Relaxed structures from a DFT study of these cases:
- In in place of one Si atom in the top plane of the Co/Si-terminated CoSi(100) surface
- In in place of one Si atom 0.6 Å below the Co/Si-terminated CoSi(100) surface
- In in place of one Si atom 3.0 Å below the Co/Si-terminated CoSi(100) surface
- In in place of one Si atom 4.4 Å below the Co/Si-terminated CoSi(100) surface

They can include metastable forms, forms that only their symmetry keeps from distorting, and reference structures, such as a clean host or a free molecule. Many lattices were held, and may come from another functional. Learned potentials proposed many of the starting structures, and made any amorphous part.

A slab (40 Co, 1 In and 39 Si atoms), relaxed in rev-vdW-DF2 with the first 24 atoms held:
80
Lattice="8.833 0 0 0 8.833 0 0 0 23.3" pbc="T T F"
Co 3.776 1.568 5.5
Co 8.193 1.568 5.5
Co 3.776 5.985 5.5
Co 8.193 5.985 5.5
Si 2.903 3.722 5.555
Si 7.319 3.722 5.555
Si 2.903 8.139 5.555
Si 7.319 8.139 5.555
Si 1.514 1.514 6.374
Si 5.93 1.514 6.374
Co 0.64 3.776 6.428
Co 5.056 3.776 6.428
Si 1.514 5.93 6.374
Si 5.93 5.93 6.374
Co 0.64 8.193 6.428
Co 5.056 8.193 6.428
Co 2.848 2.848 7.708
Co 7.265 2.848 7.708
Co 2.848 7.265 7.708
Co 7.265 7.265 7.708
Si 3.722 0.695 7.763
Si 8.139 0.695 7.763
Si 3.722 5.111 7.763
Si 8.139 5.111 7.763
Co 1.576 0.632 8.635
Co 5.994 0.632 8.631
Si 0.689 2.892 8.57
Si 5.104 2.892 8.566
Co 1.576 5.044 8.633
Co 5.995 5.045 8.631
Si 0.688 7.309 8.565
Si 5.105 7.31 8.564
Co 3.777 1.556 9.921
Co 8.198 1.556 9.922
Co 3.778 5.97 9.916
Co 8.196 5.968 9.918
Si 2.898 3.705 9.98
Si 7.326 3.707 9.976
Si 2.903 8.126 9.97
Si 7.322 8.128 9.972
Si 1.512 1.499 10.803
Si 5.932 1.503 10.785
Co 5.058 3.761 10.828
Si 1.512 5.914 10.784
Si 5.929 5.92 10.779
Co 0.64 8.174 10.828
Co 5.057 8.18 10.827
Co 0.644 3.747 10.853
Co 2.838 2.835 12.137
Co 7.257 2.833 12.123
Co 2.839 7.254 12.112
Co 7.253 7.251 12.112
Si 3.717 0.674 12.195
Si 8.158 0.679 12.206
Si 3.723 5.091 12.187
Si 8.145 5.08 12.19
Co 1.57 0.639 13.025
Co 6.005 0.64 13
Si 5.12 2.905 12.991
Co 1.575 5.073 13.002
Co 5.99 5.069 13.003
Si 0.692 7.312 12.99
Si 5.106 7.317 12.991
Si 0.724 2.873 13.082
Co 3.788 1.593 14.286
Co 8.1 1.566 14.317
Co 3.72 5.996 14.299
Co 8.121 5.988 14.288
Si 2.883 3.736 14.525
Si 7.308 3.741 14.524
Si 7.298 8.15 14.528
Si 2.88 8.182 14.514
Co 5.097 3.81 15.108
Co 0.645 3.912 15.135
Co 0.64 8.094 15.124
Co 5.082 8.214 15.1
Si 5.896 1.597 15.163
Si 1.486 6.011 15.162
Si 5.882 6.016 15.156
In 1.448 1.584 15.815

A slab (40 Co, 1 In and 39 Si atoms), relaxed in rev-vdW-DF2 with the first 24 atoms held:
80
Lattice="8.833 0 0 0 8.833 0 0 0 23.3" pbc="T T F"
Co 3.776 1.568 5.5
Co 8.193 1.568 5.5
Co 3.776 5.985 5.5
Co 8.193 5.985 5.5
Si 2.903 3.722 5.555
Si 7.319 3.722 5.555
Si 2.903 8.139 5.555
Si 7.319 8.139 5.555
Si 1.514 1.514 6.374
Si 5.93 1.514 6.374
Co 0.64 3.776 6.428
Co 5.056 3.776 6.428
Si 1.514 5.93 6.374
Si 5.93 5.93 6.374
Co 0.64 8.193 6.428
Co 5.056 8.193 6.428
Co 2.848 2.848 7.708
Co 7.265 2.848 7.708
Co 2.848 7.265 7.708
Co 7.265 7.265 7.708
Si 3.722 0.695 7.763
Si 8.139 0.695 7.763
Si 3.722 5.111 7.763
Si 8.139 5.111 7.763
Co 1.578 0.631 8.632
Co 5.992 0.632 8.634
Si 0.69 2.895 8.567
Si 5.105 2.895 8.565
Co 1.577 5.049 8.633
Co 5.992 5.047 8.633
Si 0.69 7.308 8.565
Si 5.103 7.308 8.566
Co 3.784 1.554 9.915
Co 8.196 1.558 9.915
Co 3.78 5.968 9.928
Co 8.199 5.97 9.916
Si 2.908 3.713 9.972
Si 7.319 3.71 9.979
Si 2.905 8.123 9.975
Si 7.32 8.126 9.968
Si 1.512 1.503 10.783
Si 5.926 1.509 10.79
Co 0.646 3.76 10.844
Co 5.056 3.763 10.837
Si 1.52 5.916 10.794
Si 5.923 5.918 10.789
Co 0.645 8.176 10.826
Co 5.055 8.178 10.83
Co 2.839 2.825 12.093
Co 7.248 2.837 12.124
Co 2.847 7.25 12.127
Co 7.256 7.259 12.109
Si 3.731 0.68 12.203
Si 8.148 0.685 12.172
Si 8.148 5.095 12.175
Si 3.706 5.053 12.254
Co 1.589 0.644 13.015
Co 5.995 0.645 13.002
Si 0.762 2.914 13.047
Si 5.054 2.92 13.033
Co 1.567 5.075 13.025
Co 6.002 5.077 13.01
Si 0.7 7.318 12.988
Si 5.111 7.316 12.994
Co 3.741 1.523 14.336
Co 8.149 1.54 14.28
Co 3.754 6.022 14.327
Co 8.151 6.004 14.282
Si 7.366 3.719 14.429
Si 7.317 8.156 14.512
Si 2.899 8.152 14.567
Si 5.914 1.59 15.148
Co 0.597 3.786 15.142
Co 5.282 3.828 15.114
Si 1.461 6 15.144
Co 0.676 8.201 15.114
Co 5.117 8.227 15.11
Si 1.449 1.576 15.156
Si 5.926 6.056 15.158
In 3.001 3.765 15.891

A slab (40 Co, 1 In and 39 Si atoms), relaxed in rev-vdW-DF2 with the first 24 atoms held:
80
Lattice="8.833 0 0 0 8.833 0 0 0 23.3" pbc="T T F"
Co 3.776 1.568 5.5
Co 8.193 1.568 5.5
Co 3.776 5.985 5.5
Co 8.193 5.985 5.5
Si 2.903 3.722 5.555
Si 7.319 3.722 5.555
Si 2.903 8.139 5.555
Si 7.319 8.139 5.555
Si 1.514 1.514 6.374
Si 5.93 1.514 6.374
Co 0.64 3.776 6.428
Co 5.056 3.776 6.428
Si 1.514 5.93 6.374
Si 5.93 5.93 6.374
Co 0.64 8.193 6.428
Co 5.056 8.193 6.428
Co 2.848 2.848 7.708
Co 7.265 2.848 7.708
Co 2.848 7.265 7.708
Co 7.265 7.265 7.708
Si 3.722 0.695 7.763
Si 8.139 0.695 7.763
Si 3.722 5.111 7.763
Si 8.139 5.111 7.763
Co 1.58 0.639 8.648
Co 6.001 0.631 8.626
Si 0.688 2.897 8.573
Si 5.113 2.902 8.564
Co 1.573 5.048 8.632
Co 5.994 5.043 8.632
Si 0.69 7.316 8.573
Si 5.109 7.301 8.562
Co 3.785 1.59 9.856
Co 8.191 1.562 9.925
Co 3.779 5.956 9.917
Co 8.192 5.97 9.92
Si 2.896 3.717 9.993
Si 7.305 3.708 9.99
Si 2.912 8.107 9.975
Si 7.334 8.125 9.975
Si 1.494 1.543 10.823
Si 5.94 1.498 10.785
Co 0.611 3.777 10.846
Si 1.489 5.909 10.787
Si 5.932 5.91 10.791
Co 5.118 8.122 10.782
Co 0.647 8.193 10.842
Co 5.056 3.76 10.865
Co 2.777 7.159 12.122
Co 7.263 7.253 12.13
Si 8.148 0.698 12.207
Co 7.228 2.85 12.159
Co 2.769 2.984 12.178
Si 3.715 5.098 12.232
Si 8.127 5.101 12.219
In 3.704 0.684 12.296
Co 5.982 5.085 13.047
Si 0.669 7.337 13.042
Si 5.136 7.302 13.01
Co 1.403 0.687 13.136
Co 6.105 0.664 13.086
Si 0.648 2.93 13.055
Si 5.083 2.936 13.083
Co 1.53 5.091 13.083
Co 3.693 6.047 14.344
Co 8.115 6.012 14.343
Co 8.103 1.622 14.392
Co 3.672 1.675 14.582
Si 2.86 3.82 14.618
Si 7.281 3.781 14.59
Si 7.284 8.163 14.583
Si 2.826 8.216 14.695
Co 5.057 8.249 15.108
Si 5.87 1.641 15.225
Co 0.636 3.831 15.181
Co 5.075 3.865 15.173
Si 1.437 6.041 15.222
Si 5.86 6.059 15.198
Co 0.615 8.218 15.202
Si 1.408 1.621 15.27

A slab (40 Co, 1 In and 39 Si atoms), relaxed in rev-vdW-DF2 with the first 24 atoms held:
80
Lattice="8.833 0 0 0 8.833 0 0 0 23.3" pbc="T T F"
Co 3.776 1.568 5.5
Co 8.193 1.568 5.5
Co 3.776 5.985 5.5
Co 8.193 5.985 5.5
Si 2.903 3.722 5.555
Si 7.319 3.722 5.555
Si 2.903 8.139 5.555
Si 7.319 8.139 5.555
Si 1.514 1.514 6.374
Si 5.93 1.514 6.374
Co 0.64 3.776 6.428
Co 5.056 3.776 6.428
Si 1.514 5.93 6.374
Si 5.93 5.93 6.374
Co 0.64 8.193 6.428
Co 5.056 8.193 6.428
Co 2.848 2.848 7.708
Co 7.265 2.848 7.708
Co 2.848 7.265 7.708
Co 7.265 7.265 7.708
Si 3.722 0.695 7.763
Si 8.139 0.695 7.763
Si 3.722 5.111 7.763
Si 8.139 5.111 7.763
Co 5.994 0.58 8.529
Co 1.574 0.611 8.62
Si 0.71 2.915 8.567
Si 5.085 2.897 8.565
Co 1.577 5.062 8.642
Si 0.686 7.312 8.573
Si 5.102 7.295 8.573
Co 6 5.04 8.654
Co 3.653 1.565 9.889
Co 8.31 1.588 9.9
Co 3.755 5.978 9.917
Co 8.209 5.985 9.941
Si 2.902 3.732 10.006
Si 7.365 3.746 10.018
Si 2.884 8.127 10
Si 7.326 8.119 9.972
Si 1.533 1.518 10.829
In 5.94 1.514 10.823
Si 1.52 5.945 10.816
Si 5.95 5.947 10.816
Co 0.672 3.795 10.88
Co 5.033 3.886 10.889
Co 5.004 8.061 10.869
Co 0.635 8.203 10.869
Si 3.728 0.662 12.243
Co 2.87 2.855 12.179
Co 2.836 7.265 12.178
Co 7.281 7.287 12.167
Si 8.181 0.711 12.29
Co 7.355 2.943 12.269
Si 3.735 5.132 12.254
Si 8.175 5.14 12.251
Co 1.596 0.678 13.078
Si 0.736 2.933 13.066
Si 5.15 2.956 13.083
Co 1.599 5.104 13.075
Co 6.021 5.115 13.089
Si 0.703 7.349 13.056
Si 5.134 7.336 13.069
Co 6.039 0.641 13.204
Co 3.77 1.591 14.359
Co 8.186 1.605 14.416
Co 3.751 6.012 14.378
Co 8.171 6.025 14.383
Si 2.933 3.762 14.577
Si 7.349 3.779 14.608
Si 2.922 8.181 14.593
Si 7.343 8.182 14.653
Si 1.519 1.624 15.233
Co 0.725 3.83 15.18
Co 5.125 3.831 15.196
Si 1.502 6.046 15.225
Si 5.913 6.04 15.245
Co 0.714 8.242 15.178
Co 5.107 8.226 15.209
Si 5.912 1.634 15.283
